Relaxed surfaces of CsSn5Ni25Te10 (P4/mmm)

Miller indices refer to the conventional cell with roughly a = 3.8 Å, c = 50.6 Å. A slab's termination, or an adsorbate's site, needn't be the most stable one. Unless it was free, the lattice is the bulk crystal's, which may come from another functional.

A (001) slab (2 Cs, 50 Ni, 10 Sn and 20 Te atoms, net moment 0.7 μB), relaxed in r2SCAN+rVV10:
82
Lattice="5.3173 0 0 0 5.3173 0 0 0 66.8584" pbc="T T F"
Cs 0 0 8.35
Te 2.659 0 10.825
Te 0 2.659 10.825
Ni 1.327 1.327 12.438
Ni 3.991 1.327 12.438
Ni 1.327 3.991 12.438
Ni 3.991 3.991 12.438
Sn 0 0 14.216
Ni 2.659 0 14.204
Ni 0 2.659 14.204
Sn 2.659 2.659 14.207
Ni 1.331 1.331 15.981
Ni 3.986 1.331 15.981
Ni 1.331 3.986 15.981
Ni 3.986 3.986 15.981
Te 2.659 0 17.602
Te 0 2.659 17.602
Te 0 0 20.417
Te 2.659 2.659 20.418
Ni 1.329 1.329 22.036
Ni 3.988 1.329 22.036
Ni 1.329 3.988 22.036
Ni 3.988 3.988 22.036
Ni 0 0 23.812
Sn 2.659 0 23.812
Sn 0 2.659 23.812
Ni 2.659 2.659 23.812
Ni 1.329 1.329 25.588
Ni 3.988 1.329 25.588
Ni 1.329 3.988 25.588
Ni 3.988 3.988 25.588
Te 0 0 27.207
Te 2.659 2.659 27.207
Te 2.659 0 30.034
Te 0 2.659 30.034
Ni 1.329 1.329 31.653
Ni 3.988 1.329 31.653
Ni 1.329 3.988 31.653
Ni 3.988 3.988 31.653
Sn 0 0 33.429
Ni 2.659 0 33.429
Ni 0 2.659 33.429
Sn 2.659 2.659 33.429
Ni 1.329 1.329 35.206
Ni 3.988 1.329 35.206
Ni 1.329 3.988 35.206
Ni 3.988 3.988 35.206
Te 2.659 0 36.824
Te 0 2.659 36.824
Te 0 0 39.651
Te 2.659 2.659 39.651
Ni 1.329 1.329 41.27
Ni 3.988 1.329 41.27
Ni 1.329 3.988 41.27
Ni 3.988 3.988 41.27
Ni 0 0 43.047
Sn 2.659 0 43.046
Sn 0 2.659 43.046
Ni 2.659 2.659 43.047
Ni 1.329 1.329 44.822
Ni 3.988 1.329 44.822
Ni 1.329 3.988 44.822
Ni 3.988 3.988 44.822
Te 0 0 46.441
Te 2.659 2.659 46.441
Te 2.659 0 49.256
Te 0 2.659 49.256
Ni 1.328 1.328 50.877
Ni 3.99 1.328 50.877
Ni 1.328 3.99 50.877
Ni 3.99 3.99 50.877
Sn 2.659 2.659 52.642
Sn 0 0 52.651
Ni 2.659 0 52.655
Ni 0 2.659 52.655
Ni 1.332 1.332 54.42
Ni 3.985 1.332 54.42
Ni 1.332 3.985 54.42
Ni 3.985 3.985 54.42
Te 2.659 0 56.033
Te 0 2.659 56.033
Cs 2.659 2.659 58.508

A (001) slab (1 Cs, 25 Ni, 5 Sn and 10 Te atoms, net moment 0.9 μB), relaxed in r2SCAN+rVV10 with the first 31 atoms held:
41
Lattice="3.7599 0 0 0 3.7599 0 0 0 64.0298" pbc="T T F"
Ni 1.88 0 13.362
Ni 0 1.88 13.362
Te 0 0 14.979
Te 1.88 1.88 17.826
Ni 1.88 0 19.442
Ni 0 1.88 19.442
Sn 0 0 21.22
Ni 1.88 1.88 21.22
Ni 1.88 0 22.998
Ni 0 1.88 22.998
Te 1.88 1.88 24.615
Te 0 0 27.462
Ni 1.88 0 29.079
Ni 0 1.88 29.079
Ni 0 0 30.857
Sn 1.88 1.88 30.857
Ni 1.88 0 32.634
Ni 0 1.88 32.634
Te 0 0 34.251
Te 1.88 1.88 37.079
Ni 1.88 0 38.7
Ni 0 1.88 38.7
Sn 0 0 40.473
Ni 1.88 1.88 40.474
Ni 1.88 0 42.241
Ni 0 1.88 42.241
Te 1.88 1.88 43.853
Cs 0 0 46.46
Te 1.88 1.88 49.066
Ni 1.88 0 50.678
Ni 0 1.88 50.678
Te 0 0 8.18
Ni 1.88 0 9.803
Ni 0 1.88 9.803
Ni 0 0 11.58
Sn 1.88 1.88 11.586
Sn 0 0 52.444
Ni 1.88 1.88 52.445
Ni 1.88 0 54.219
Ni 0 1.88 54.219
Te 1.88 1.88 55.842
